Relaxed point defects in Sn3GeO8 (Immm)

Each is one defect in a periodic cell, named by the atoms that it adds and removes. Nearby atoms may have rearranged, and its site needn't be the most stable one. Unless it was free, the lattice is the bulk crystal's, which may come from another functional.

One interstitial P atom (Ge8O64PSn24, charge +1), loosely relaxed in r2SCAN:
97
Lattice="6.2385 6.609 -6.627 6.2385 6.609 6.627 6.2385 -6.609 -6.627" pbc="T T T"
O 9.38 -1.289 -9.895
Sn 10.865 0.122 -9.933
O 12.477 1.407 -9.948
O 11.021 3.291 -8.701
O 13.934 3.292 -8.701
O 7.901 0.005 -7.852
O 10.82 -0.011 -7.884
O 9.387 1.926 -6.651
Sn 7.845 3.264 -6.736
O 9.377 4.637 -6.725
O 12.477 4.601 -6.676
O 15.578 4.637 -6.725
O 6.239 -4.616 -6.577
Sn 7.795 -3.313 -6.616
O 6.239 -2.009 -6.625
O 9.362 -1.98 -6.607
Sn 6.239 -0.012 -6.608
Ge 9.365 -0.037 -6.62
O 6.239 2.01 -6.561
O 12.478 1.973 -6.625
Sn 10.937 3.29 -6.641
Sn 14.018 3.29 -6.641
Sn 6.239 6.605 -6.6
Ge 9.356 6.588 -6.61
Sn 12.478 6.598 -6.573
Ge 15.6 6.588 -6.609
O 6.239 4.554 -6.332
O 7.901 -0.014 -5.359
O 10.823 -0.049 -5.387
O 10.79 6.509 -5.359
O 14.165 6.509 -5.36
O 7.912 6.574 -5.363
O 17.043 6.574 -5.363
O 4.594 3.376 -4.699
O 7.883 3.376 -4.7
O 4.78 -3.273 -4.551
O 7.696 -3.273 -4.55
O 11.056 3.327 -4.575
O 13.898 3.327 -4.574
Ge 6.238 3.822 -4.096
O 9.368 1.286 -3.379
O 6.238 5.478 -3.435
Sn 3.13 -3.285 -3.311
Ge 6.239 -3.289 -3.316
Sn 9.347 -3.285 -3.311
O 6.239 -1.359 -3.293
Sn 4.636 -0.069 -3.296
Sn 7.842 -0.07 -3.296
Sn 10.93 0.007 -3.312
O 6.24 1.25 -3.251
O 12.478 1.352 -3.337
Sn 9.452 3.306 -3.328
Ge 12.477 3.297 -3.303
Sn 15.502 3.307 -3.327
O 9.335 5.32 -3.267
O 12.477 5.25 -3.282
Sn 10.925 6.585 -3.297
Sn 14.029 6.585 -3.297
Sn 7.85 6.732 -3.307
O 9.424 7.95 -3.316
O 12.477 7.951 -3.293
O 15.53 7.95 -3.316
O 3.086 -1.309 -3.248
O 9.393 -1.31 -3.249
P 6.241 2.636 -2.227
O 11.059 3.277 -2.056
O 13.896 3.278 -2.056
O 11.05 9.925 -2.089
O 13.905 9.925 -2.089
O 4.505 3.124 -1.983
O 7.972 3.12 -1.984
O 7.895 6.597 -1.257
O 1.644 -0.013 -1.228
O 10.834 -0.014 -1.228
O 4.586 0.068 -1.227
O 7.892 0.067 -1.227
O 10.815 6.615 -1.225
O 6.239 4.55 -0.097
Sn 10.871 9.873 -0.109
Sn 10.922 3.296 0.011
O 9.354 4.628 0.019
Sn 6.239 6.57 -0.005
Ge 9.351 6.572 0.007
O 9.329 8.535 -0.023
O 3.093 1.924 0.117
O 9.384 1.924 0.118
Sn 4.675 3.237 0.083
Sn 7.803 3.238 0.084
O 6.239 1.945 0.484
O 7.893 6.559 1.24
O 10.815 6.596 1.268
O 4.771 3.397 2.109
O 7.706 3.399 2.11
O 9.349 7.896 3.248
Ge 6.239 3.306 3.288
O 6.239 5.276 3.349
Sn 7.787 6.616 3.314

One interstitial P atom (Ge8O64PSn24, charge +3), loosely relaxed in r2SCAN:
97
Lattice="6.2385 6.609 -6.627 6.2385 6.609 6.627 6.2385 -6.609 -6.627" pbc="T T T"
Sn 10.907 0.002 -9.975
O 12.482 1.331 -9.95
Sn 9.33 -3.243 -9.879
Ge 12.541 3.177 -9.831
Sn 9.28 3.253 -9.786
O 11.032 3.294 -8.711
O 13.939 3.397 -8.659
O 7.94 -0.09 -7.927
O 10.812 -0.015 -7.904
Sn 12.454 -0.014 -6.652
O 9.334 1.944 -6.683
O 12.509 1.985 -6.674
Ge 15.579 6.531 -6.661
O 6.33 -4.643 -6.624
Sn 7.828 -3.296 -6.564
O 9.367 -1.961 -6.599
Ge 9.387 -0.007 -6.644
O 6.244 2.02 -6.59
Sn 7.804 3.332 -6.57
Sn 10.923 3.26 -6.603
Sn 14.022 3.338 -6.582
O 6.227 4.596 -6.568
O 9.384 4.634 -6.601
O 12.447 4.589 -6.599
O 15.608 4.642 -6.622
Ge 9.348 6.582 -6.581
Sn 12.486 6.579 -6.579
O 5.893 -1.926 -6.214
O 7.889 -0.02 -5.429
O 10.816 0.038 -5.397
O 7.887 6.597 -5.399
O 10.807 6.645 -5.368
O 14.151 6.578 -5.402
O 17.061 6.672 -5.421
P 4.687 -1.64 -4.958
O 4.71 -3.277 -4.643
O 11.024 3.267 -4.562
O 7.671 -3.284 -4.518
O 4.77 3.245 -4.509
O 13.942 3.321 -4.531
O 7.683 3.351 -4.531
O 5.913 -1.376 -3.707
O 9.371 -1.294 -3.353
Sn 7.839 0.007 -3.373
Sn 9.345 3.332 -3.35
O 15.603 5.328 -3.362
Sn 14.025 6.595 -3.363
Sn 10.916 0.04 -3.345
O 9.357 1.335 -3.311
O 6.372 1.429 -3.271
O 12.489 1.376 -3.282
Ge 12.483 3.333 -3.349
Ge 6.255 3.388 -3.273
O 6.218 5.276 -3.302
O 9.387 5.324 -3.33
O 12.451 5.285 -3.334
Sn 7.811 6.574 -3.348
Sn 10.911 6.654 -3.326
O 9.323 7.929 -3.258
O 15.587 7.906 -3.341
Sn 9.378 9.929 -3.279
Ge 12.444 9.928 -3.287
O 12.495 7.978 -3.245
Sn 4.707 0.406 -3.077
O 11.02 3.387 -2.116
O 4.779 3.205 -2.04
O 7.751 3.419 -2.001
O 13.871 3.426 -1.996
O 11.018 9.935 -2.027
O 13.893 10.012 -2.006
O 1.72 -0.115 -1.305
O 7.84 -0.11 -1.303
O 10.813 0.083 -1.267
O 7.895 6.516 -1.271
O 4.574 -0.075 -1.188
O 10.803 6.622 -1.218
Sn 10.884 2.932 -0.222
Ge 9.292 6.734 -0.096
Sn 12.554 6.676 -0.148
O 3.104 1.929 -0.018
O 9.231 1.886 -0.039
O 6.232 1.969 0.008
Sn 4.674 3.268 0.04
O 6.221 4.598 0.042
O 9.353 8.584 0.019
Sn 10.923 9.924 0.045
Sn 7.751 3.29 0.067
O 9.69 4.704 0.415
O 7.919 6.594 1.215
O 10.892 6.603 1.349
O 4.777 3.269 2.092
O 7.705 3.331 2.122
O 9.704 5.249 2.925
O 6.225 5.269 3.291
Sn 7.768 6.599 3.262
O 9.252 7.96 3.32
Sn 6.26 6.558 6.575

One interstitial P atom (Ge8O64PSn24, charge +5), loosely relaxed in r2SCAN:
97
Lattice="6.2385 6.609 -6.627 6.2385 6.609 6.627 6.2385 -6.609 -6.627" pbc="T T T"
Sn 10.877 -0.066 -9.93
O 12.455 1.248 -9.89
O 9.363 1.278 -9.919
Ge 12.445 3.123 -9.836
O 11.004 3.335 -8.708
O 13.898 3.31 -8.63
O 10.834 0.01 -7.906
O 7.891 0.056 -7.858
P 7.824 -4.655 -7.513
O 6.484 -4.637 -6.73
Sn 12.479 0.01 -6.674
Ge 9.423 0.13 -6.732
O 9.364 1.983 -6.655
O 9.322 4.588 -6.695
O 6.281 -1.941 -6.601
O 9.343 -1.833 -6.591
O 12.483 2.01 -6.621
Sn 7.762 3.241 -6.645
Sn 10.942 3.292 -6.648
Sn 14.018 3.333 -6.573
O 12.453 4.637 -6.573
O 15.581 4.672 -6.568
Ge 9.451 6.382 -6.515
Sn 18.597 6.494 -6.543
O 7.906 6.535 -5.469
O 7.839 0.067 -5.372
O 10.806 0.059 -5.411
O 10.813 6.616 -5.353
O 14.125 6.657 -5.368
O 17.014 6.657 -5.354
Sn 7.813 -1.948 -5.331
O 4.836 -3.383 -4.574
O 7.676 3.214 -4.565
O 4.803 3.296 -4.571
O 10.948 3.294 -4.587
O 13.902 3.281 -4.483
O 7.676 -3.636 -4.441
O 9.175 -1.383 -3.555
O 6.341 -1.366 -3.537
Sn 10.885 -0.067 -3.358
Sn 4.644 -0.044 -3.36
Ge 12.369 3.271 -3.418
O 6.225 5.23 -3.379
O 9.347 5.252 -3.388
O 9.382 1.275 -3.273
O 12.443 1.329 -3.334
Ge 6.226 3.309 -3.306
Sn 9.322 3.276 -3.294
O 12.491 5.199 -3.257
O 15.54 5.265 -3.278
Sn 7.799 6.542 -3.318
Sn 10.906 6.536 -3.309
Sn 14.025 6.614 -3.312
O 9.351 7.825 -3.322
O 12.434 7.915 -3.293
Ge 12.468 9.871 -3.335
Sn 7.752 0.162 -3.166
O 6.145 1.348 -3.241
Sn 9.371 9.785 -3.138
O 4.733 3.337 -2.052
O 7.666 3.265 -2.068
O 11.053 3.275 -2.058
O 13.915 9.886 -2.088
O 11.039 9.951 -2.048
O 13.992 3.036 -1.941
O 10.787 -0.048 -1.251
O 1.587 0.403 -1.316
O 7.894 6.57 -1.279
O 10.739 6.571 -1.289
O 4.516 -0.026 -1.222
O 7.886 -0.016 -1.196
O 2.895 2.016 -0.096
Sn 12.367 6.697 -0.14
Sn 6.227 0.038 0.027
Ge 9.329 0.034 0.027
O 6.156 2.028 -0.013
O 9.396 1.972 -0.026
Sn 7.773 3.297 -0.003
Sn 4.637 3.394 0.008
Sn 10.952 3.36 -0.002
O 6.226 4.625 0.016
O 9.354 4.637 0.002
Ge 9.324 6.594 -0.04
O 9.331 8.583 -0.032
O 12.423 8.632 -0.014
Sn 10.883 9.92 0.01
O 12.488 11.18 -0.044
O 7.893 6.62 1.167
O 10.779 6.617 1.206
O 4.698 3.272 2.078
O 7.665 3.272 2.053
Sn 7.768 6.585 3.134
Sn 9.405 9.894 3.242
Sn 9.334 3.271 3.274
O 6.226 5.248 3.303
O 9.311 5.289 3.347
O 9.329 7.891 3.31

One interstitial P atom (Ge8O64PSn24, charge +2, atomic moments summing to 0.9 μB), loosely relaxed in r2SCAN:
97
Lattice="6.2385 6.609 -6.627 6.2385 6.609 6.627 6.2385 -6.609 -6.627" pbc="T T T"
Sn 10.897 -0.001 -9.976
O 12.471 1.328 -9.952
Sn 9.314 -3.226 -9.881
Sn 9.299 3.294 -9.857
Ge 12.548 3.18 -9.82
O 11.023 3.273 -8.729
O 13.956 3.342 -8.651
O 7.946 -0.054 -7.928
O 10.809 -0.031 -7.901
O 9.342 1.95 -6.693
O 12.485 1.95 -6.696
Ge 15.581 6.402 -6.661
Sn 7.728 -3.307 -6.569
O 9.316 -1.975 -6.597
Ge 9.386 -0.02 -6.638
O 6.273 2.049 -6.646
Sn 10.915 3.251 -6.628
Sn 13.997 3.283 -6.575
Sn 7.822 3.356 -6.616
O 6.253 4.618 -6.6
O 12.435 4.56 -6.625
O 15.59 4.556 -6.623
O 9.392 4.657 -6.617
Ge 9.336 6.606 -6.563
Sn 12.484 6.564 -6.564
O 5.981 -1.857 -6.182
O 7.92 0.038 -5.414
O 10.811 0.018 -5.391
O 14.116 6.428 -5.38
O 17.075 6.519 -5.401
O 7.865 6.629 -5.394
O 10.8 6.641 -5.345
O 4.909 0.125 -5.112
P 4.798 -1.52 -4.923
O 4.696 -3.171 -4.656
O 7.692 3.347 -4.593
O 11.018 3.268 -4.588
O 7.663 -3.336 -4.514
O 4.771 3.257 -4.529
O 13.922 3.311 -4.529
O 5.993 -1.401 -3.629
O 3.53 -1.261 -3.611
O 9.354 -1.314 -3.389
Sn 7.826 -0.006 -3.358
Sn 9.337 3.315 -3.384
Sn 14.026 6.619 -3.364
O 15.598 7.93 -3.386
Sn 10.917 0.008 -3.333
O 9.362 1.312 -3.271
O 12.474 1.362 -3.277
Ge 12.463 3.327 -3.338
Ge 6.25 3.39 -3.321
O 6.215 5.287 -3.305
O 9.381 5.318 -3.318
O 12.453 5.29 -3.301
O 15.587 5.335 -3.321
Sn 7.807 6.572 -3.342
Sn 10.913 6.644 -3.299
O 12.494 7.981 -3.264
Sn 9.383 9.914 -3.302
O 6.392 1.434 -3.221
O 9.326 7.917 -3.246
Sn 4.71 0.465 -3.017
O 4.762 3.204 -2.062
O 7.688 3.402 -2.121
O 11.014 3.382 -2.145
O 11.032 9.938 -2.052
O 13.858 3.408 -2.003
O 13.932 10.028 -2.038
O 7.788 -0.238 -1.324
O 1.702 -0.073 -1.294
O 10.825 -0.117 -1.288
O 7.908 6.505 -1.257
O 4.565 -0.049 -1.154
O 10.823 6.69 -1.198
Sn 10.63 2.997 -0.234
O 9.215 1.591 -0.051
Ge 9.289 6.748 -0.08
Sn 12.58 6.713 -0.126
O 3.065 1.945 -0.004
O 6.232 1.958 -0.011
O 12.388 2.024 -0.012
Sn 7.804 3.24 -0.034
Sn 4.66 3.272 0.022
O 6.221 4.568 0.014
Sn 6.212 6.553 -0.011
Sn 10.959 9.931 0.018
O 9.377 8.578 0.056
O 9.832 5.069 0.576
O 7.887 6.673 1.231
O 4.78 3.268 2.076
O 7.703 3.337 2.106
Ge 6.229 3.325 3.306
O 6.247 5.27 3.253
Sn 7.776 6.618 3.269
O 9.25 7.987 3.333
Sn 6.229 6.599 6.576

One interstitial P atom (Ge8O64PSn24, charge +4, atomic moments summing to 0.9 μB), loosely relaxed in r2SCAN:
97
Lattice="6.2385 6.609 -6.627 6.2385 6.609 6.627 6.2385 -6.609 -6.627" pbc="T T T"
Sn 10.905 -0.005 -9.975
Sn 9.332 -3.245 -9.88
O 12.48 1.326 -9.949
Sn 9.281 3.246 -9.785
Ge 12.54 3.169 -9.831
O 11.035 3.297 -8.717
O 13.933 3.402 -8.662
O 7.937 -0.093 -7.923
O 10.809 -0.021 -7.901
Sn 12.454 -0.013 -6.653
O 9.335 1.947 -6.686
O 12.51 1.987 -6.675
Ge 15.579 6.532 -6.661
O 6.33 -4.641 -6.621
Sn 7.827 -3.3 -6.562
O 9.362 -1.967 -6.593
Ge 9.385 -0.008 -6.644
O 6.242 2.02 -6.593
Sn 7.804 3.33 -6.569
Sn 10.924 3.261 -6.6
Sn 14.022 3.34 -6.581
O 6.23 4.597 -6.566
O 9.383 4.63 -6.602
O 12.447 4.59 -6.597
O 15.608 4.641 -6.623
Ge 9.348 6.582 -6.583
Sn 12.487 6.58 -6.578
O 5.893 -1.93 -6.219
O 7.886 -0.018 -5.428
O 10.814 0.038 -5.4
O 7.888 6.6 -5.403
O 10.805 6.646 -5.372
O 14.155 6.584 -5.406
O 17.059 6.676 -5.424
P 4.682 -1.645 -4.961
O 4.715 -3.277 -4.64
O 11.027 3.27 -4.558
O 7.664 -3.283 -4.514
O 4.773 3.243 -4.506
O 7.678 3.341 -4.526
O 13.943 3.318 -4.528
O 5.909 -1.366 -3.711
O 9.368 -1.29 -3.354
Sn 7.845 0.016 -3.374
Sn 9.344 3.335 -3.351
O 15.601 5.325 -3.365
Sn 14.027 6.593 -3.363
Sn 10.918 0.04 -3.346
O 9.361 1.337 -3.311
O 6.364 1.413 -3.267
O 12.489 1.376 -3.282
Ge 12.484 3.336 -3.348
Ge 6.254 3.388 -3.271
O 6.221 5.278 -3.304
O 9.386 5.326 -3.332
O 12.451 5.289 -3.331
Sn 7.812 6.575 -3.35
Sn 10.909 6.655 -3.33
O 9.323 7.93 -3.256
O 15.589 7.903 -3.338
Sn 9.378 9.931 -3.277
Ge 12.446 9.928 -3.286
O 12.495 7.973 -3.243
Sn 4.702 0.39 -3.079
O 11.02 3.388 -2.114
O 4.782 3.211 -2.041
O 7.748 3.415 -2
O 13.872 3.423 -1.995
O 11.021 9.941 -2.029
O 13.895 10.013 -2.009
O 1.721 -0.112 -1.307
O 7.845 -0.104 -1.303
O 10.81 0.087 -1.265
O 7.899 6.515 -1.268
O 4.574 -0.077 -1.19
O 10.798 6.62 -1.212
Sn 10.891 2.936 -0.222
Ge 9.292 6.746 -0.098
Sn 12.552 6.676 -0.147
O 3.105 1.932 -0.019
O 9.235 1.901 -0.039
O 6.231 1.969 0.008
Sn 4.676 3.269 0.042
O 6.225 4.598 0.048
O 9.354 8.591 0.018
Sn 10.925 9.928 0.045
Sn 7.746 3.289 0.071
O 9.688 4.685 0.412
O 7.928 6.594 1.212
O 10.882 6.595 1.34
O 4.779 3.271 2.095
O 7.707 3.329 2.124
O 9.702 5.246 2.921
O 6.231 5.275 3.287
Sn 7.767 6.607 3.26
O 9.258 7.955 3.317
Sn 6.26 6.558 6.575

One interstitial S atom (Ge8O64SSn24, charge -2), loosely relaxed in r2SCAN:
97
Lattice="6.2385 6.609 -6.627 6.2385 6.609 6.627 6.2385 -6.609 -6.627" pbc="T T T"
Sn 10.922 0.017 -9.979
O 12.509 1.328 -10.034
O 11.093 3.16 -8.764
O 13.942 3.314 -8.721
O 7.887 -0.022 -7.921
O 10.827 -0.025 -7.917
S 9.328 4.856 -7.663
Ge 9.358 0.014 -6.672
Sn 12.479 0.058 -6.67
O 9.357 1.872 -6.711
O 12.474 2.044 -6.697
O 12.46 4.651 -6.651
O 15.593 4.685 -6.669
O 6.221 -4.547 -6.587
Sn 7.767 -3.236 -6.628
O 9.355 -1.917 -6.646
Sn 14.019 3.346 -6.647
Sn 7.822 3.309 -6.513
Sn 10.888 3.314 -6.528
O 7.888 0 -5.414
O 10.831 -0.008 -5.411
O 7.912 6.64 -5.424
O 10.796 6.638 -5.43
O 14.137 6.623 -5.423
O 17.052 6.621 -5.42
O 9.369 4.083 -5.339
O 4.779 -3.288 -4.606
O 7.696 -3.257 -4.574
O 4.747 3.322 -4.572
O 13.974 3.315 -4.574
O 7.459 3.086 -4.499
O 11.27 3.066 -4.505
Sn 9.367 3.336 -3.481
Ge 6.234 -3.315 -3.35
Sn 4.672 0.002 -3.365
O 9.361 1.323 -3.352
Sn 14.032 6.634 -3.354
O 9.36 7.932 -3.392
O 12.439 7.933 -3.426
O 15.601 7.915 -3.386
Sn 9.359 -3.284 -3.319
O 6.234 -1.344 -3.32
O 9.36 -1.275 -3.334
Sn 7.795 0.036 -3.348
Sn 10.928 0.031 -3.346
O 6.203 1.314 -3.273
O 12.517 1.307 -3.271
Ge 6.195 3.283 -3.268
Ge 12.526 3.279 -3.273
Sn 15.599 3.321 -3.349
O 6.236 5.269 -3.332
O 12.483 5.266 -3.34
O 15.594 5.326 -3.342
Sn 7.812 6.603 -3.344
Sn 10.904 6.595 -3.348
O 9.356 5.336 -3.105
O 4.755 3.338 -2.059
O 7.704 3.314 -2.079
O 11.018 3.317 -2.079
O 13.964 3.337 -2.061
O 13.863 9.724 -2.146
O 11.014 9.915 -2.093
O 7.91 0.037 -1.277
O 10.803 0.037 -1.274
O 4.649 0.337 -1.315
O 1.581 0.381 -1.305
O 7.898 6.685 -1.275
O 10.819 6.684 -1.279
O 12.476 8.653 -0.053
Ge 9.356 0.033 -0.031
Sn 6.236 0.053 -0.048
Sn 12.475 0.053 -0.044
Ge 3.117 0.234 -0.036
O 9.358 1.987 -0.01
O 6.248 2.062 0.031
Sn 7.813 3.349 -0.04
Sn 4.711 3.386 0.003
Sn 10.903 3.352 -0.037
O 6.262 4.667 -0.035
O 9.358 4.714 -0.03
O 12.459 4.664 -0.031
Ge 9.358 6.665 -0.033
Sn 12.478 6.665 -0.048
O 9.357 8.622 -0.036
Sn 10.93 9.958 -0.02
O 12.485 11.26 -0.024
O 3.125 2.089 0.07
O 7.885 6.697 1.197
O 10.833 6.697 1.191
O 7.699 3.325 2.016
O 4.785 3.364 2.055
O 9.363 5.328 2.93
Ge 6.247 3.291 3.278
Sn 9.358 3.319 3.311
O 6.257 5.26 3.328
Sn 7.815 6.611 3.274
O 9.363 7.926 3.267

One interstitial S atom (Ge8O64SSn24), loosely relaxed in r2SCAN:
97
Lattice="6.2385 6.609 -6.627 6.2385 6.609 6.627 6.2385 -6.609 -6.627" pbc="T T T"
Sn 12.478 0.004 -13.245
Sn 9.363 -3.271 -9.899
Sn 10.866 0.083 -9.935
O 12.478 1.385 -9.904
Sn 9.332 3.297 -9.912
Ge 12.477 3.279 -9.905
O 10.993 3.296 -8.666
O 13.963 3.295 -8.667
O 7.896 -0.021 -7.881
O 10.816 0.007 -7.869
Sn 12.478 6.573 -6.653
O 6.24 -4.605 -6.625
Sn 7.801 -3.309 -6.604
O 6.238 -2.012 -6.588
O 9.349 -1.955 -6.565
Sn 6.239 -0.012 -6.602
Ge 9.365 -0.011 -6.64
Sn 12.477 0.02 -6.604
O 9.341 1.953 -6.614
O 12.477 2.01 -6.63
Sn 7.786 3.296 -6.58
Sn 10.908 3.297 -6.599
Sn 14.047 3.298 -6.599
O 6.238 4.61 -6.566
O 12.478 4.58 -6.559
Ge 9.359 6.596 -6.615
Ge 15.596 6.596 -6.616
O 9.334 4.631 -6.539
O 15.622 4.632 -6.54
O 7.972 -0.087 -5.422
O 10.819 0.038 -5.371
O 7.913 6.668 -5.377
O 10.843 6.665 -5.389
O 14.113 6.666 -5.389
O 17.043 6.669 -5.377
O 4.764 -3.324 -4.531
O 7.713 -3.32 -4.531
O 11.012 3.274 -4.529
O 13.942 3.28 -4.53
O 4.805 3.358 -4.496
O 7.668 3.355 -4.494
O 6.246 0.959 -4.107
Sn 7.867 -0.151 -3.358
Sn 4.613 -0.147 -3.356
O 9.377 5.347 -3.395
O 15.578 5.349 -3.391
O 6.238 5.453 -3.402
O 6.238 -1.434 -3.253
O 9.452 -1.335 -3.342
Sn 10.927 0.046 -3.3
O 3.159 1.305 -3.277
O 9.319 1.303 -3.274
O 12.478 1.375 -3.274
Sn 9.351 3.336 -3.271
Ge 12.477 3.319 -3.298
Ge 6.237 3.665 -3.26
O 12.476 5.253 -3.333
Sn 10.936 6.609 -3.314
Sn 14.018 6.609 -3.315
Sn 7.85 6.69 -3.308
O 9.406 7.932 -3.286
O 15.547 7.932 -3.285
O 12.477 7.959 -3.28
Sn 9.385 9.905 -3.285
Ge 12.477 9.931 -3.276
S 6.239 1.606 -2.521
O 11.024 3.328 -2.049
O 13.93 3.333 -2.049
O 4.695 3.712 -1.99
O 7.781 3.711 -1.991
O 11.035 9.933 -2.034
O 13.92 9.933 -2.034
O 10.818 6.588 -1.252
O 4.52 -0.183 -1.23
O 7.959 -0.187 -1.23
O 1.659 -0.015 -1.233
O 10.82 -0.013 -1.233
O 7.899 6.617 -1.242
O 6.239 2.027 -0.15
O 3.148 1.965 -0.047
O 9.329 1.965 -0.049
Sn 10.915 3.299 0.023
Sn 4.672 3.357 0.038
Sn 7.805 3.357 0.038
Ge 9.35 6.598 -0.011
O 9.374 8.561 0.015
O 12.477 8.6 -0.015
Sn 10.93 9.904 0.047
O 6.24 4.636 0.113
O 9.368 4.654 0.063
O 10.744 6.523 1.207
O 7.896 6.645 1.256
O 4.805 3.269 2.09
O 7.671 3.269 2.09
O 6.239 5.289 3.32
O 9.267 5.276 3.284
Sn 7.79 6.655 3.326

One interstitial S atom (Ge8O64SSn24, charge +2), loosely relaxed in r2SCAN:
97
Lattice="6.2385 6.609 -6.627 6.2385 6.609 6.627 6.2385 -6.609 -6.627" pbc="T T T"
Sn 12.478 0.009 -13.221
O 9.39 -1.297 -9.914
Sn 10.869 0.131 -9.916
O 12.478 1.407 -9.933
O 11.022 3.316 -8.703
O 13.931 3.316 -8.701
O 10.818 -0.032 -7.878
O 7.905 -0.004 -7.845
O 9.407 1.912 -6.656
Sn 7.866 3.221 -6.74
O 9.37 4.622 -6.682
O 12.477 4.597 -6.667
O 15.583 4.623 -6.684
O 6.239 -4.613 -6.591
Sn 7.789 -3.31 -6.616
O 6.239 -2.007 -6.615
O 9.355 -1.98 -6.596
Sn 6.239 -0.016 -6.606
Ge 9.368 -0.039 -6.613
O 6.238 2.009 -6.599
O 12.477 1.964 -6.642
Sn 10.943 3.285 -6.642
Sn 14.011 3.285 -6.643
Ge 9.354 6.582 -6.601
Sn 12.478 6.584 -6.574
Ge 15.601 6.584 -6.601
O 6.239 4.532 -6.206
O 10.828 -0.06 -5.383
O 7.897 0.015 -5.35
O 10.797 6.539 -5.358
O 14.159 6.535 -5.357
O 7.902 6.572 -5.349
O 17.055 6.568 -5.348
O 4.611 3.291 -4.682
O 7.865 3.285 -4.68
O 11.062 3.314 -4.575
O 13.89 3.314 -4.577
O 4.789 -3.271 -4.548
O 7.69 -3.271 -4.548
Ge 6.24 3.927 -4.282
O 9.386 1.291 -3.358
O 6.239 5.45 -3.377
Sn 3.131 -3.283 -3.318
Ge 6.239 -3.273 -3.312
Sn 9.345 -3.281 -3.312
O 3.083 -1.307 -3.269
O 6.24 -1.31 -3.297
O 9.392 -1.306 -3.268
Sn 4.624 -0.051 -3.288
Sn 7.853 -0.043 -3.287
Sn 10.938 -0.001 -3.307
O 12.477 1.35 -3.309
Sn 9.46 3.309 -3.333
Ge 12.477 3.296 -3.298
Sn 15.493 3.306 -3.34
O 12.478 5.25 -3.289
O 9.33 5.317 -3.295
Sn 10.926 6.582 -3.291
Sn 14.031 6.579 -3.291
Sn 7.849 6.74 -3.289
O 9.425 7.953 -3.293
O 12.479 7.95 -3.295
O 15.53 7.951 -3.296
O 6.232 1.333 -3.221
S 6.222 2.769 -2.323
O 11.057 3.293 -2.055
O 13.902 3.292 -2.057
O 11.051 9.952 -2.082
O 13.906 9.95 -2.083
O 4.504 3.112 -1.992
O 7.987 3.134 -1.986
O 7.898 6.575 -1.25
O 1.638 -0.053 -1.215
O 10.84 -0.053 -1.214
O 4.578 0.056 -1.226
O 7.898 0.06 -1.225
O 10.811 6.606 -1.218
O 6.235 4.53 -0.14
Sn 10.849 9.831 -0.115
Sn 10.928 3.299 0.011
O 9.365 4.632 0.04
Sn 6.239 6.559 -0.007
Ge 9.349 6.57 0.015
O 9.308 8.521 -0.029
O 3.083 1.926 0.11
O 9.397 1.925 0.116
Sn 4.653 3.253 0.102
Sn 7.826 3.255 0.089
O 6.239 1.963 0.271
O 7.887 6.55 1.244
O 10.82 6.626 1.277
O 4.78 3.357 2.111
O 7.696 3.357 2.105
Ge 6.241 3.299 3.297
O 6.239 5.264 3.332
Sn 7.776 6.608 3.319
O 9.331 7.898 3.269

One interstitial S atom (Ge8O64SSn24, charge +4), loosely relaxed in r2SCAN:
97
Lattice="6.2385 6.609 -6.627 6.2385 6.609 6.627 6.2385 -6.609 -6.627" pbc="T T T"
O 9.358 -1.325 -9.94
Sn 10.882 -0.005 -9.925
O 9.358 1.302 -9.921
O 12.468 1.319 -9.889
O 11.021 3.319 -8.726
O 13.946 3.299 -8.736
O 7.91 0.023 -7.866
O 10.806 0.023 -7.865
O 9.36 4.618 -6.902
Sn 7.751 -3.146 -6.678
O 12.562 1.989 -6.676
Sn 7.716 3.183 -6.676
Sn 11.001 3.182 -6.675
Sn 14.056 3.34 -6.655
O 6.279 4.64 -6.665
O 12.438 4.639 -6.663
O 15.597 4.683 -6.656
O 9.358 -1.884 -6.623
Ge 9.358 0.029 -6.62
Sn 12.463 0.013 -6.65
O 9.358 1.999 -6.641
Sn 12.585 6.628 -6.569
Sn 18.608 6.627 -6.568
O 7.891 0.056 -5.394
O 10.826 0.056 -5.394
O 14.187 6.627 -5.365
O 17.006 6.627 -5.365
Ge 9.358 7.457 -5.416
O 7.737 6.684 -5.248
O 10.98 6.684 -5.248
O 4.806 -3.355 -4.603
O 7.713 -3.355 -4.608
O 4.783 3.274 -4.593
O 7.695 3.319 -4.622
O 11.022 3.318 -4.621
O 13.933 3.273 -4.592
O 9.358 7.879 -3.625
Sn 4.686 -0.033 -3.509
O 6.242 -1.35 -3.365
O 9.358 -1.258 -3.356
Sn 9.358 3.297 -3.361
O 9.358 5.334 -3.409
Ge 6.238 -3.335 -3.346
Sn 9.358 -3.225 -3.32
Sn 7.797 0.021 -3.328
Sn 10.918 0.021 -3.327
O 3.119 1.251 -3.294
O 6.205 1.328 -3.303
O 9.358 1.313 -3.312
O 12.512 1.327 -3.3
Ge 6.216 3.278 -3.341
Ge 12.501 3.277 -3.34
O 6.168 5.214 -3.318
O 12.549 5.214 -3.317
Sn 14.073 6.605 -3.298
O 12.487 7.928 -3.262
Sn 7.698 6.495 -3.187
Sn 11.019 6.494 -3.187
O 4.759 3.287 -2.087
O 7.686 3.325 -2.124
O 11.031 3.325 -2.124
O 13.958 3.288 -2.086
O 11.009 9.908 -2.109
O 13.934 9.927 -2.1
O 1.834 -0.232 -1.352
O 4.41 -0.232 -1.356
O 7.9 -0.003 -1.258
O 10.815 -0.003 -1.257
O 7.925 6.634 -1.248
O 10.79 6.633 -1.248
S 3.123 -0.51 -0.624
O 6.175 1.991 -0.098
O 12.541 1.991 -0.098
Sn 4.726 3.463 -0.052
O 9.359 8.589 -0.056
Ge 9.358 0.009 -0.021
O 9.358 1.941 -0.044
O 3.118 2.138 0.021
Sn 7.802 3.275 -0.049
Sn 10.914 3.275 -0.049
O 6.308 4.641 -0.028
O 9.358 4.635 -0.044
O 12.407 4.642 -0.028
Ge 9.358 6.612 -0.037
Sn 12.492 6.622 -0.024
O 12.393 8.599 -0.05
Sn 10.899 9.95 -0.029
O 7.913 6.627 1.151
O 10.803 6.627 1.15
O 4.765 3.255 2.018
O 7.672 3.256 2.024
Sn 7.791 6.575 3.119
Sn 9.359 3.277 3.243
O 9.359 5.282 3.211
Ge 6.24 3.274 3.28
O 6.236 5.259 3.264
Sn 9.358 9.888 3.27
